Relaxed structures from a DFT study of the midpoint of the slip by 1/2[1-11] on (110) in a random bcc W0.25Mo0.75 alloy

They can include metastable forms and reference structures, such as a clean host or a free molecule. Learned potentials proposed many of the starting structures, and made any amorphous part.

The alloy (54 Mo and 18 W atoms), relaxed in r2SCAN with the slip held at 50% of its length:
72
Lattice="7.2848 -5.1511 0 1.8212 10.3023 0 -1.3659 0 13.57" pbc="T T T"
Mo 6.837 -3.856 1.27
Mo 3.177 -1.294 1.285
Mo 5.924 -1.285 1.264
W 2.265 1.284 1.277
Mo 5.012 1.285 1.26
Mo 7.736 1.296 1.286
W 1.362 3.868 1.281
Mo 4.099 3.853 1.264
Mo 6.827 3.877 1.285
Mo 3.195 6.431 1.263
Mo 5.914 6.442 1.285
W 2.289 9.011 1.261
Mo 5.01 -2.578 3.502
W 1.363 0.002 3.512
Mo 4.1 0 3.497
Mo 6.831 0.004 3.496
Mo 0.453 2.582 3.505
Mo 3.188 2.575 3.497
W 5.916 2.575 3.497
Mo 5.003 5.148 3.501
Mo 7.739 5.147 3.498
Mo 2.28 5.154 3.502
Mo 1.367 7.726 3.502
W 4.097 7.722 3.499
W 6.825 -3.864 5.726
W 3.189 -1.291 5.728
Mo 5.921 -1.286 5.721
W 2.277 1.292 5.731
Mo 5.009 1.287 5.725
Mo 7.741 1.291 5.725
Mo 1.367 3.867 5.727
Mo 4.097 3.86 5.724
Mo 6.829 3.862 5.723
Mo 3.187 6.439 5.729
Mo 5.916 6.436 5.72
Mo 2.279 9.013 5.73
W 5.008 -2.572 7.951
Mo 1.366 -0.004 7.957
Mo 4.096 0.006 7.959
W 6.83 -0.007 7.957
Mo 0.458 2.572 7.951
Mo 3.188 2.581 7.965
W 5.918 2.576 7.953
Mo 7.739 5.148 7.958
Mo 2.277 5.152 7.957
Mo 5.011 5.154 7.958
Mo 1.362 7.722 7.96
Mo 4.098 7.725 7.961
Mo 3.186 -1.285 10.183
Mo 5.922 -1.291 10.18
Mo -0.452 1.287 10.18
Mo 2.276 1.29 10.18
Mo 5.013 1.289 10.186
W 1.364 3.863 10.181
Mo 4.101 3.865 10.185
W 6.829 3.862 10.186
Mo 0.449 6.439 10.178
Mo 3.183 6.436 10.186
W 5.915 6.442 10.183
Mo 2.283 9.013 10.181
W 5.004 -2.564 12.408
Mo 1.371 -0.01 12.417
Mo 4.098 0.004 12.395
Mo 6.84 -0.002 12.424
Mo 0.465 2.567 12.421
Mo 3.185 2.571 12.394
Mo 5.922 2.579 12.425
Mo 2.265 5.147 12.4
Mo 5.011 5.157 12.419
W 7.735 5.158 12.403
W 1.354 7.73 12.399
Mo 4.103 7.724 12.414

The alloy (54 Mo and 18 W atoms), relaxed in r2SCAN with the slip held at 50% of its length:
72
Lattice="7.2848 -5.1511 0 1.8212 10.3023 0 0.4553 -1.2878 13.5699" pbc="T T T"
Mo 5.464 -3.878 1.081
W 1.828 -1.273 1.072
Mo 4.556 -1.302 1.069
Mo 7.288 -1.28 1.075
Mo 0.91 1.293 1.079
W 3.642 1.281 1.079
Mo 6.369 1.294 1.079
W 2.736 3.859 1.073
Mo 5.454 3.865 1.073
Mo 8.195 3.855 1.072
Mo 1.822 6.444 1.085
Mo 4.554 6.449 1.079
Mo 6.827 -3.855 3.519
W 3.181 -1.287 3.507
Mo 5.919 -1.29 3.508
Mo 2.279 1.283 3.512
Mo 5.007 1.277 3.514
W 7.741 1.282 3.512
Mo 1.373 3.877 3.504
Mo 4.096 3.861 3.506
Mo 6.827 3.857 3.506
Mo 3.192 6.443 3.517
W 5.919 6.436 3.511
Mo 2.271 9.02 3.505
W 5.006 -2.576 5.739
Mo 7.745 -2.574 5.734
W 1.363 -0.001 5.736
W 4.098 0.003 5.743
Mo 6.832 -0.003 5.739
Mo 3.186 2.581 5.738
Mo 5.918 2.571 5.736
Mo 8.649 2.578 5.734
Mo 5.011 5.147 5.737
Mo 7.736 5.149 5.734
Mo 2.279 5.157 5.738
Mo 4.097 7.725 5.741
W 6.829 -3.86 7.955
Mo 3.188 -1.29 7.962
Mo 5.918 -1.285 7.965
Mo 2.279 1.285 7.959
Mo 5.007 1.292 7.966
W 7.739 1.287 7.962
W 1.369 3.857 7.963
Mo 4.1 3.865 7.96
Mo 6.831 3.865 7.963
Mo 3.184 6.436 7.963
Mo 5.919 6.439 7.967
Mo 2.274 9.012 7.963
Mo 5.011 -2.576 10.195
Mo 7.737 -2.577 10.195
Mo 1.365 0.002 10.192
Mo 4.101 0 10.193
Mo 6.829 0.004 10.195
W 3.188 2.573 10.192
Mo 5.92 2.579 10.195
W 8.655 2.573 10.196
Mo 2.274 5.148 10.192
Mo 5.003 5.149 10.196
W 7.74 5.153 10.195
Mo 4.1 7.727 10.193
W 6.829 -3.858 12.427
Mo 3.191 -1.289 12.412
Mo 5.918 -1.282 12.422
Mo 2.279 1.286 12.418
Mo 5.008 1.289 12.418
Mo 7.74 1.286 12.42
Mo 1.366 3.862 12.421
Mo 4.094 3.864 12.419
Mo 6.829 3.862 12.419
W 3.186 6.437 12.418
Mo 5.921 6.436 12.413
W 2.276 9.017 12.422

The alloy (54 Mo and 18 W atoms), relaxed in r2SCAN with the slip held at 50% of its length:
72
Lattice="7.2848 -5.1511 0 1.8212 10.3023 0 -0.4553 1.2878 13.5697" pbc="T T T"
Mo 4.556 -1.29 1.081
Mo 7.287 -1.284 1.086
Mo 0.909 1.291 1.088
W 3.641 1.288 1.08
Mo 6.375 1.287 1.085
W 2.734 3.867 1.088
Mo 5.463 3.857 1.09
Mo 8.192 3.864 1.086
Mo 1.823 6.444 1.091
Mo 4.55 6.436 1.083
Mo 7.282 6.437 1.091
W 3.644 9.016 1.085
Mo 6.376 -2.572 3.311
W 2.735 0 3.321
Mo 5.461 -0.001 3.308
Mo 1.816 2.575 3.317
Mo 4.55 2.569 3.312
W 7.284 2.569 3.315
Mo 6.372 5.147 3.31
Mo 0.914 5.156 3.31
Mo 3.647 5.152 3.317
Mo 2.731 7.734 3.312
W 5.467 7.73 3.312
Mo 1.816 10.301 3.315
Mo 5.005 -2.585 5.746
W 4.098 -0.003 5.749
Mo 6.829 0.004 5.742
W 0.451 2.577 5.748
Mo 5.912 2.579 5.747
Mo 5.004 5.15 5.746
Mo 7.746 5.141 5.741
Mo 2.277 5.152 5.748
Mo 1.37 7.729 5.746
Mo 4.106 7.731 5.746
Mo 1.372 0.005 5.753
W 3.182 2.578 5.75
Mo 6.827 -3.866 7.975
Mo 3.188 -1.289 7.984
W 5.919 -1.285 7.965
Mo 2.279 1.285 7.974
Mo 5.006 1.292 7.977
W 7.74 1.282 7.973
Mo 1.368 3.862 7.973
Mo 4.095 3.868 7.977
W 6.83 3.862 7.97
Mo 3.188 6.442 7.971
Mo 5.922 6.438 7.974
Mo 2.275 9.012 7.974
W 5.008 -2.574 10.203
Mo 1.368 0 10.199
Mo 4.1 0.001 10.199
Mo 6.827 -0.001 10.201
Mo 0.456 2.576 10.197
Mo 3.19 2.578 10.199
Mo 5.919 2.579 10.198
W 2.277 5.149 10.195
W 7.743 5.148 10.202
Mo 5.01 5.154 10.197
Mo 1.364 7.722 10.198
Mo 4.093 7.726 10.198
W 6.829 -3.86 12.433
Mo 3.188 -1.29 12.429
W 5.918 -1.282 12.436
Mo 2.279 1.284 12.426
Mo 5.009 1.292 12.431
Mo 7.742 1.286 12.433
Mo 1.368 3.863 12.431
Mo 4.095 3.863 12.428
Mo 6.829 3.863 12.431
Mo 3.186 6.436 12.432
Mo 5.919 6.439 12.432
W 2.274 9.014 12.426

The alloy (54 Mo and 18 W atoms), relaxed in r2SCAN with the slip held at 50% of its length:
72
Lattice="7.2848 -5.1511 0 1.8212 10.3023 0 1.3659 0 13.5698" pbc="T T T"
Mo 4.556 -1.29 1.095
Mo 7.287 -1.284 1.101
Mo 0.909 1.294 1.102
W 3.643 1.286 1.092
Mo 6.374 1.287 1.098
W 2.733 3.868 1.098
Mo 5.461 3.857 1.1
Mo 8.195 3.862 1.096
Mo 1.822 6.443 1.099
Mo 4.551 6.436 1.095
Mo 7.283 6.437 1.1
W 3.644 9.017 1.096
Mo 6.373 -2.576 3.326
W 2.73 0.001 3.326
Mo 5.466 -0.001 3.323
Mo 8.199 0 3.319
Mo 1.825 2.579 3.322
Mo 4.552 2.576 3.32
W 7.285 2.572 3.325
Mo 6.373 5.147 3.32
Mo 9.1 5.15 3.323
Mo 3.642 5.157 3.326
Mo 2.73 7.729 3.324
W 5.464 7.723 3.318
Mo 7.293 -1.293 5.548
W 0.917 1.289 5.548
Mo 5.47 3.861 5.544
Mo 7.274 6.445 5.546
Mo 3.648 9.011 5.55
W 4.544 -1.288 5.551
W 3.644 1.291 5.556
Mo 6.379 1.286 5.551
Mo 2.735 3.867 5.55
Mo 8.183 3.869 5.552
Mo 1.81 6.437 5.552
Mo 4.561 6.434 5.551
Mo 5.014 -2.568 7.987
W 7.73 -2.567 7.978
Mo 1.354 0.003 7.982
Mo 4.103 -0.006 7.986
Mo 6.828 0.005 7.986
Mo 3.185 2.563 7.986
Mo 5.915 2.581 7.983
W 8.655 2.569 7.98
W 2.283 5.143 7.983
Mo 5.005 5.15 7.98
Mo 7.761 5.157 7.984
Mo 4.089 7.723 7.982
W 6.826 -3.861 10.217
Mo 3.188 -1.289 10.208
Mo 5.921 -1.284 10.214
Mo 8.649 -1.288 10.215
Mo 2.276 1.289 10.212
Mo 5.011 1.29 10.211
Mo 7.739 1.291 10.209
W 4.098 3.861 10.205
Mo 6.832 3.865 10.204
W 9.566 3.859 10.212
Mo 3.185 6.435 10.21
Mo 5.916 6.436 10.208
Mo 5.007 -2.576 12.434
W 7.739 -2.569 12.443
W 1.367 0.001 12.439
Mo 4.099 -0.003 12.431
Mo 6.831 0.006 12.435
Mo 3.188 2.574 12.437
Mo 5.918 2.579 12.431
Mo 8.649 2.576 12.437
Mo 2.277 5.148 12.438
Mo 5.008 5.147 12.432
Mo 7.743 5.152 12.437
W 4.096 7.723 12.432

The alloy (54 Mo and 18 W atoms), relaxed in r2SCAN with the slip held at 50% of its length:
72
Lattice="7.2848 -5.1511 0 1.8212 10.3023 0 -1.3659 0 13.5698" pbc="T T T"
Mo 5.461 -3.864 1.104
W 1.824 -1.287 1.1
Mo 4.554 -1.288 1.102
Mo 7.286 -1.285 1.106
Mo 0.911 1.293 1.105
W 3.642 1.285 1.099
Mo 6.376 1.288 1.102
W 2.733 3.866 1.104
Mo 5.463 3.859 1.102
Mo 8.195 3.863 1.102
Mo 1.821 6.443 1.105
Mo 4.55 6.434 1.097
W 3.644 -2.579 3.329
Mo 6.375 -2.576 3.335
Mo -0.005 -0.004 3.332
W 2.731 0.002 3.34
Mo 5.463 0.002 3.334
Mo 1.822 2.577 3.336
Mo 4.55 2.578 3.334
W 7.283 2.573 3.333
Mo 6.372 5.147 3.332
Mo 0.914 5.152 3.331
Mo 3.644 5.156 3.34
Mo 2.732 7.728 3.335
Mo 5.459 -3.865 5.554
Mo 1.826 -1.292 5.562
W 4.552 -1.288 5.561
Mo 7.286 -1.288 5.551
W 0.909 1.285 5.56
W 3.642 1.295 5.567
Mo 6.377 1.288 5.559
Mo 2.733 3.867 5.561
Mo 5.466 3.862 5.561
Mo 8.195 3.865 5.555
Mo 1.818 6.44 5.559
Mo 4.553 6.437 5.561
Mo 3.648 -2.579 7.794
W 6.378 -2.573 7.778
Mo 0.005 -0.007 7.779
Mo 2.725 -0.005 7.793
Mo 5.456 0.008 7.782
Mo 1.817 2.575 7.787
Mo 4.564 2.588 7.788
W 7.29 2.581 7.791
W 0.903 5.141 7.789
Mo 3.636 5.151 7.784
Mo 6.381 5.161 7.789
Mo 2.727 7.712 7.78
Mo 3.191 -1.284 10.232
Mo 5.913 -1.289 10.214
Mo -0.46 1.294 10.212
Mo 2.288 1.288 10.227
Mo 5.002 1.294 10.219
W 1.368 3.859 10.218
Mo 4.1 3.87 10.221
W 6.837 3.859 10.222
Mo 0.45 6.43 10.222
Mo 3.187 6.435 10.217
W 5.923 6.441 10.226
Mo 2.271 9.01 10.21
Mo 1.366 -0.003 12.441
Mo 4.101 0.004 12.447
Mo 6.83 -0.003 12.449
Mo 0.456 2.575 12.449
Mo 3.186 2.577 12.445
Mo 5.917 2.576 12.448
Mo 2.277 5.149 12.448
Mo 5.011 5.152 12.45
W 7.742 5.153 12.45
W 1.363 7.723 12.444
Mo 4.097 7.726 12.443
W 5.008 -2.569 12.454

The alloy (54 Mo and 18 W atoms), relaxed in r2SCAN with the slip held at 50% of its length:
72
Lattice="7.2848 -5.1511 0 1.8212 10.3023 0 0.4553 -1.2878 13.5696" pbc="T T T"
Mo 5.462 -3.865 1.119
W 1.823 -1.285 1.112
Mo 4.556 -1.288 1.116
Mo 7.285 -1.283 1.115
Mo 0.91 1.293 1.118
W 3.643 1.286 1.107
Mo 6.376 1.289 1.111
W 2.732 3.865 1.114
Mo 5.462 3.861 1.113
Mo 8.192 3.862 1.115
Mo 1.823 6.44 1.117
Mo 4.551 6.434 1.111
Mo 7.28 -5.154 3.337
W 3.642 -2.579 3.336
Mo 6.374 -2.576 3.341
W 2.731 0.001 3.346
Mo 5.465 0 3.338
Mo 8.2 0.003 3.335
Mo 1.823 2.578 3.34
Mo 4.551 2.576 3.337
W 7.284 2.573 3.339
Mo 6.371 5.147 3.338
Mo 3.644 5.154 3.343
Mo 2.732 7.729 3.34
Mo 5.458 -3.864 5.565
Mo 1.823 -1.29 5.575
W 4.553 -1.289 5.571
Mo 7.288 -1.289 5.567
W 0.908 1.285 5.569
W 3.644 1.293 5.574
Mo 6.376 1.288 5.572
Mo 2.732 3.866 5.572
Mo 5.466 3.861 5.571
Mo 8.194 3.863 5.57
Mo 1.819 6.441 5.572
Mo 4.553 6.438 5.573
Mo 7.281 -5.15 7.794
Mo 3.641 -2.578 7.8
W 6.375 -2.571 7.787
Mo 2.731 -0.003 7.797
Mo 5.462 0.006 7.797
W 8.195 -0.005 7.8
Mo 1.826 2.57 7.793
Mo 4.553 2.58 7.803
W 7.287 2.574 7.796
Mo 3.642 5.152 7.791
Mo 6.376 5.153 7.795
Mo 2.729 7.722 7.795
W 5.456 -3.851 10.032
Mo 1.82 -1.296 10.017
Mo 4.547 -1.283 10.015
Mo 7.285 -1.296 10.021
Mo 0.91 1.288 10.025
Mo 3.643 1.29 10.027
Mo 6.378 1.29 10.029
W 2.731 3.86 10.02
Mo 5.469 3.86 10.014
W 8.203 3.877 10.027
Mo 1.825 6.438 10.025
Mo 4.55 6.427 10.024
Mo 4.099 3.858 12.447
W 6.827 -3.862 12.46
Mo 3.185 -1.288 12.451
Mo 5.918 -1.285 12.452
Mo 2.272 1.287 12.46
Mo 5.013 1.292 12.46
Mo 7.741 1.294 12.463
Mo 1.364 3.865 12.455
Mo 6.838 3.867 12.455
W 3.183 6.43 12.456
Mo 5.92 6.443 12.463
W 2.278 9.009 12.455

The alloy (54 Mo and 18 W atoms), relaxed in r2SCAN with the slip held at 50% of its length:
72
Lattice="7.2848 -5.1512 0 1.8212 10.3023 0 -1.3659 0 13.5697" pbc="T T T"
Mo 6.831 -3.855 1.285
Mo 3.182 -1.298 1.268
Mo 5.916 -1.286 1.287
Mo 2.274 1.294 1.261
Mo 5.004 1.278 1.284
Mo 7.733 1.288 1.267
W 1.366 3.873 1.259
W 4.107 3.859 1.284
Mo 6.828 3.866 1.263
W 3.185 6.434 1.282
Mo 5.919 6.435 1.266
Mo 2.291 9.017 1.279
W 5.006 -2.575 3.504
W 1.367 -0.002 3.497
Mo 4.096 0.005 3.503
Mo 6.832 -0.003 3.502
Mo 0.458 2.576 3.504
Mo 3.183 2.578 3.501
W 5.92 2.575 3.493
Mo 7.738 5.147 3.498
Mo 2.275 5.154 3.504
Mo 5.01 5.153 3.503
Mo 1.364 7.728 3.495
Mo 4.101 7.722 3.504
W 6.828 -3.861 5.721
Mo 3.188 -1.289 5.726
Mo 5.919 -1.283 5.726
W 2.28 1.289 5.729
Mo 5.012 1.29 5.723
Mo 7.741 1.292 5.721
Mo 1.365 3.868 5.73
Mo 4.096 3.859 5.722
Mo 6.827 3.863 5.725
Mo 3.185 6.433 5.729
Mo 5.917 6.436 5.729
W 2.277 9.012 5.726
Mo 5.009 -2.575 7.956
W 1.366 0.002 7.957
W 4.103 0.004 7.957
Mo 6.832 0.004 7.957
Mo 0.454 2.579 7.956
Mo 3.187 2.577 7.959
Mo 5.917 2.574 7.959
Mo 2.277 5.149 7.955
Mo 5.004 5.148 7.959
W 7.736 5.148 7.958
Mo 1.366 7.723 7.956
Mo 4.099 7.727 7.96
Mo 3.186 -1.286 10.183
Mo 5.915 -1.286 10.179
Mo -0.455 1.289 10.182
Mo 2.282 1.289 10.185
Mo 5.009 1.29 10.185
Mo 1.368 3.864 10.177
Mo 4.094 3.868 10.186
W 6.828 3.859 10.185
Mo 0.46 6.434 10.179
Mo 3.186 6.436 10.18
W 5.921 6.44 10.181
W 2.272 9.012 10.185
Mo 5.005 -2.565 12.419
W 1.361 -0.006 12.408
Mo 4.092 -0.001 12.418
W 6.833 0.002 12.4
W 0.46 2.582 12.4
Mo 3.19 2.574 12.42
Mo 5.924 2.573 12.399
Mo 2.275 5.142 12.422
Mo 5.022 5.151 12.398
Mo 7.739 5.165 12.418
Mo 1.358 7.719 12.421
Mo 4.093 7.719 12.395

The alloy (54 Mo and 18 W atoms), relaxed in r2SCAN with the slip held at 50% of its length:
72
Lattice="7.2848 -5.1512 0 1.8212 10.3023 0 0.4553 -1.2878 13.5699" pbc="T T T"
Mo 5.463 -3.862 1.082
Mo 1.823 -1.292 1.067
Mo 4.544 -1.286 1.067
Mo 7.281 -1.3 1.072
Mo 0.91 1.288 1.083
Mo 3.646 1.294 1.079
Mo 6.38 1.283 1.082
W 2.736 3.867 1.071
W 5.466 3.867 1.073
Mo 8.195 3.874 1.075
Mo 1.819 6.432 1.082
W 4.554 6.439 1.082
W 6.831 -3.868 3.515
W 3.185 -1.282 3.499
Mo 5.92 -1.288 3.503
Mo 2.279 1.289 3.52
Mo 5.013 1.286 3.514
W 7.739 1.284 3.514
Mo 1.368 3.867 3.507
Mo 4.099 3.866 3.503
Mo 6.828 3.856 3.505
Mo 3.186 6.442 3.517
Mo 5.917 6.441 3.517
Mo 2.271 9.014 3.508
Mo 5.01 -2.577 5.735
Mo 7.739 -2.569 5.738
W 1.365 0.002 5.733
W 4.104 -0.001 5.737
Mo 6.835 0 5.739
Mo 3.186 2.579 5.739
Mo 5.912 2.573 5.733
Mo 8.645 2.578 5.739
Mo 5.009 5.145 5.743
Mo 7.737 5.147 5.74
Mo 2.281 5.154 5.734
W 4.098 7.727 5.738
Mo 6.83 -3.863 7.96
W 3.189 -1.286 7.963
W 5.925 -1.284 7.964
Mo 2.277 1.29 7.96
Mo 5.007 1.289 7.964
Mo 7.738 1.285 7.961
Mo 1.37 3.865 7.963
Mo 4.097 3.863 7.96
Mo 6.825 3.86 7.964
Mo 3.186 6.438 7.962
Mo 5.92 6.439 7.962
W 2.272 9.011 7.964
Mo 5.008 -2.572 10.194
Mo 7.74 -2.575 10.193
Mo 1.367 -0.001 10.193
Mo 4.1 0.002 10.197
Mo 6.834 0.001 10.198
Mo 3.186 2.577 10.193
Mo 5.918 2.577 10.195
W 8.646 2.573 10.198
Mo 2.276 5.149 10.196
Mo 5.007 5.148 10.19
W 7.74 5.153 10.188
W 4.097 7.723 10.195
Mo 6.83 -3.86 12.416
W 3.187 -1.289 12.422
Mo 5.92 -1.288 12.42
W 2.277 1.288 12.419
Mo 5.011 1.284 12.419
Mo 7.74 1.289 12.426
W 1.364 3.865 12.42
Mo 4.097 3.861 12.417
Mo 6.83 3.866 12.419
Mo 3.185 6.437 12.422
Mo 5.921 6.434 12.412
Mo 2.275 9.018 12.417

The alloy (54 Mo and 18 W atoms), relaxed in r2SCAN with the slip held at 50% of its length:
72
Lattice="7.2848 -5.1512 0 1.8212 10.3023 0 -0.4553 1.2878 13.5697" pbc="T T T"
Mo 4.547 -1.291 1.088
Mo 7.283 -1.29 1.082
Mo 0.914 1.289 1.088
Mo 3.642 1.291 1.081
Mo 6.377 1.283 1.086
W 2.73 3.872 1.086
W 5.47 3.86 1.089
Mo 8.198 3.867 1.086
Mo 1.819 6.442 1.091
W 4.553 6.436 1.089
Mo 7.285 6.436 1.083
Mo 3.643 9.014 1.084
W 6.369 -2.566 3.314
W 2.735 -0.004 3.316
Mo 5.465 0.006 3.306
Mo 1.81 2.573 3.314
Mo 4.546 2.575 3.31
W 7.286 2.58 3.311
Mo 3.642 5.141 3.317
Mo 6.379 5.148 3.314
Mo 0.906 5.153 3.318
Mo 2.737 7.724 3.314
Mo 5.469 7.728 3.31
Mo 1.827 10.301 3.312
W 1.369 0.002 5.743
Mo 4.097 0.003 5.749
Mo 6.827 0.008 5.745
W 0.454 2.571 5.745
W 3.193 2.568 5.746
Mo 5.927 2.585 5.746
Mo 7.735 5.158 5.744
Mo 1.369 7.727 5.74
Mo 4.1 7.725 5.749
Mo 5.012 -2.586 5.751
Mo 2.273 5.145 5.752
Mo 4.997 5.155 5.75
W 6.825 -3.869 7.977
Mo 3.189 -1.289 7.976
Mo 5.92 -1.287 7.973
W 2.279 1.291 7.978
W 5.016 1.292 7.972
Mo 7.743 1.29 7.975
Mo 1.365 3.866 7.971
Mo 4.098 3.865 7.976
Mo 6.829 3.861 7.971
Mo 3.183 6.439 7.969
Mo 5.913 6.435 7.976
Mo 2.275 9.013 7.973
W 5.007 -2.574 10.196
W 1.366 -0.004 10.201
Mo 4.099 0.004 10.199
Mo 6.83 0.001 10.195
Mo 0.455 2.573 10.2
Mo 3.19 2.577 10.199
Mo 5.924 2.577 10.204
W 7.734 5.148 10.204
Mo 2.276 5.151 10.197
Mo 5.005 5.153 10.198
Mo 1.367 7.725 10.198
Mo 4.098 7.724 10.197
Mo 6.83 -3.861 12.429
Mo 3.187 -1.291 12.427
Mo 5.918 -1.284 12.431
W 2.279 1.285 12.432
Mo 5.008 1.287 12.429
W 7.74 1.29 12.431
W 1.366 3.865 12.427
Mo 4.098 3.861 12.432
Mo 6.827 3.864 12.435
Mo 3.189 6.436 12.431
Mo 5.92 6.44 12.43
Mo 2.276 9.014 12.434

The alloy (54 Mo and 18 W atoms), relaxed in r2SCAN with the slip held at 50% of its length:
72
Lattice="7.2848 -5.1512 0 1.8212 10.3023 0 1.3659 0 13.5696" pbc="T T T"
Mo 4.549 -1.293 1.101
Mo 7.283 -1.291 1.097
Mo 0.913 1.29 1.1
Mo 3.643 1.29 1.095
Mo 6.375 1.284 1.097
W 2.732 3.87 1.096
W 5.47 3.86 1.1
Mo 8.197 3.865 1.098
Mo 1.817 6.443 1.101
W 4.551 6.438 1.096
Mo 7.284 6.438 1.097
Mo 3.644 9.015 1.095
W 6.375 -2.576 3.326
W 2.73 -0.001 3.318
Mo 5.467 0.002 3.318
Mo 8.198 -0.001 3.322
Mo 1.821 2.577 3.322
Mo 4.554 2.574 3.324
W 7.283 2.577 3.323
Mo 9.102 5.146 3.319
Mo 3.644 5.152 3.325
Mo 6.371 5.155 3.325
Mo 2.732 7.727 3.325
Mo 5.464 7.726 3.324
Mo 4.557 -1.289 5.544
Mo 7.295 -1.281 5.549
W 0.903 1.287 5.545
Mo 8.194 3.871 5.549
Mo 1.822 6.444 5.547
W 3.634 1.281 5.552
Mo 6.379 1.283 5.553
Mo 2.738 3.86 5.551
Mo 5.464 3.856 5.551
Mo 4.547 6.437 5.553
Mo 7.278 6.443 5.552
W 3.647 9.017 5.551
Mo 5.012 -2.57 7.99
Mo 7.728 -2.576 7.986
W 1.362 0.004 7.981
W 4.102 0 7.978
W 6.836 0.003 7.987
Mo 3.183 2.57 7.981
Mo 5.916 2.573 7.988
Mo 8.651 2.574 7.98
Mo 5.009 5.148 7.98
Mo 2.28 5.151 7.979
Mo 7.739 5.151 7.986
Mo 4.1 7.73 7.984
W 6.829 -3.863 10.211
W 3.186 -1.29 10.211
Mo 5.918 -1.283 10.214
Mo 8.652 -1.287 10.209
Mo 2.278 1.287 10.213
Mo 5.012 1.291 10.212
Mo 7.747 1.29 10.214
Mo 4.093 3.865 10.205
Mo 6.826 3.864 10.207
W 9.555 3.859 10.214
Mo 3.19 6.436 10.209
Mo 5.92 6.435 10.208
Mo 5.008 -2.578 12.433
Mo 7.739 -2.572 12.436
Mo 1.367 0.003 12.435
W 4.099 -0.004 12.438
Mo 6.83 -0.001 12.437
W 3.186 2.577 12.435
Mo 5.918 2.574 12.433
Mo 8.649 2.577 12.438
Mo 5.01 5.147 12.435
W 2.277 5.153 12.437
Mo 7.742 5.152 12.435
Mo 4.097 7.726 12.435

The alloy (54 Mo and 18 W atoms), relaxed in r2SCAN with the slip held at 50% of its length:
72
Lattice="7.2848 -5.1512 0 1.8212 10.3023 0 -1.3659 0 13.5696" pbc="T T T"
Mo 5.464 -3.864 1.103
Mo 1.822 -1.288 1.102
Mo 4.549 -1.293 1.105
Mo 7.282 -1.291 1.105
Mo 0.914 1.29 1.106
Mo 3.644 1.29 1.099
Mo 6.374 1.285 1.1
W 2.733 3.869 1.101
W 5.47 3.862 1.105
Mo 8.198 3.864 1.1
Mo 1.818 6.441 1.105
W 4.55 6.438 1.102
Mo 3.644 -2.576 3.335
W 6.374 -2.576 3.338
Mo -0.003 -0.004 3.334
W 2.731 0.001 3.332
Mo 5.466 0.003 3.334
Mo 1.82 2.577 3.335
Mo 4.552 2.577 3.335
W 7.285 2.575 3.33
Mo 0.911 5.148 3.334
Mo 3.644 5.152 3.336
Mo 6.373 5.154 3.333
Mo 2.734 7.725 3.335
Mo 5.461 -3.863 5.562
W 1.823 -1.292 5.557
Mo 4.552 -1.287 5.556
Mo 7.286 -1.283 5.562
W 0.911 1.29 5.556
W 3.645 1.289 5.563
Mo 6.382 1.29 5.561
Mo 2.729 3.866 5.564
Mo 5.462 3.859 5.558
Mo 8.188 3.865 5.555
Mo 1.822 6.441 5.556
Mo 4.554 6.432 5.56
Mo 3.649 -2.576 7.791
Mo 6.372 -2.576 7.776
W 0 -0.005 7.782
W 2.727 -0.002 7.797
W 5.46 0.002 7.782
Mo 1.819 2.577 7.79
Mo 4.552 2.577 7.783
Mo 7.294 2.579 7.797
Mo 0.914 5.15 7.79
Mo 3.639 5.153 7.779
Mo 6.367 5.153 7.795
Mo 2.736 7.726 7.777
Mo 3.192 -1.282 10.232
Mo 5.934 -1.291 10.213
Mo -0.454 1.278 10.216
Mo 2.271 1.284 10.229
Mo 5.016 1.284 10.215
Mo 1.36 3.862 10.222
Mo 4.099 3.866 10.211
W 6.823 3.867 10.226
Mo 0.443 6.443 10.225
Mo 3.187 6.441 10.211
W 5.916 6.446 10.224
W 2.279 9.011 10.211
Mo 5.01 -2.574 12.448
Mo 4.102 -0.003 12.45
W 6.831 0.004 12.449
W 0.452 2.576 12.448
Mo 3.188 2.572 12.441
Mo 5.914 2.579 12.45
Mo 2.279 5.149 12.445
Mo 5.006 5.153 12.445
Mo 7.741 5.153 12.448
Mo 1.366 7.726 12.445
Mo 4.096 7.725 12.444
W 1.366 -0.004 12.452

The alloy (54 Mo and 18 W atoms), relaxed in r2SCAN with the slip held at 50% of its length:
72
Lattice="7.2848 -5.1512 0 1.8212 10.3023 0 0.4553 -1.2878 13.5694" pbc="T T T"
Mo 5.463 -3.864 1.119
Mo 1.822 -1.29 1.115
Mo 4.55 -1.289 1.119
Mo 7.283 -1.293 1.115
Mo 0.914 1.289 1.118
Mo 3.645 1.291 1.111
Mo 6.376 1.284 1.106
W 2.728 3.872 1.112
W 5.469 3.861 1.116
Mo 8.196 3.864 1.112
Mo 1.816 6.442 1.116
W 4.553 6.436 1.111
Mo 7.283 -5.155 3.34
Mo 3.641 -2.576 3.343
W 6.375 -2.577 3.342
W 2.731 0.001 3.339
Mo 5.466 0.002 3.339
Mo 8.194 -0.001 3.339
Mo 1.823 2.577 3.343
Mo 4.553 2.576 3.335
W 7.283 2.576 3.334
Mo 3.644 5.152 3.341
Mo 6.373 5.154 3.339
Mo 2.734 7.725 3.335
Mo 5.46 -3.865 5.575
W 1.82 -1.29 5.572
Mo 4.557 -1.289 5.568
Mo 7.286 -1.284 5.573
W 0.907 1.29 5.567
W 3.648 1.287 5.573
Mo 6.379 1.292 5.569
Mo 2.732 3.864 5.573
Mo 5.46 3.861 5.569
Mo 8.192 3.863 5.568
Mo 1.824 6.441 5.568
Mo 4.551 6.435 5.575
W 7.28 -5.153 7.798
Mo 3.64 -2.576 7.797
Mo 6.374 -2.574 7.792
W 2.732 0.002 7.792
W 5.471 0.003 7.795
Mo 8.202 0.003 7.793
Mo 1.821 2.578 7.794
Mo 4.553 2.578 7.8
Mo 7.286 2.572 7.798
Mo 6.369 5.146 7.794
Mo 3.64 5.15 7.798
Mo 2.73 7.725 7.799
W 5.464 -3.866 10.019
W 1.816 -1.278 10.031
Mo 4.549 -1.288 10.02
Mo 7.281 -1.273 10.022
Mo 0.91 1.293 10.023
Mo 3.651 1.273 10.024
Mo 6.381 1.289 10.021
Mo 2.729 3.854 10.024
Mo 5.461 3.865 10.019
W 8.189 3.867 10.028
Mo 1.828 6.432 10.028
Mo 4.555 6.435 10.018
Mo 6.825 -3.863 12.456
W 3.189 -1.292 12.458
Mo 5.921 -1.292 12.46
W 2.268 1.287 12.453
Mo 5 1.295 12.457
Mo 7.737 1.3 12.455
W 1.361 3.866 12.452
Mo 4.096 3.858 12.458
Mo 6.837 3.866 12.455
Mo 3.193 6.432 12.454
Mo 5.925 6.443 12.456
Mo 2.286 9.006 12.46
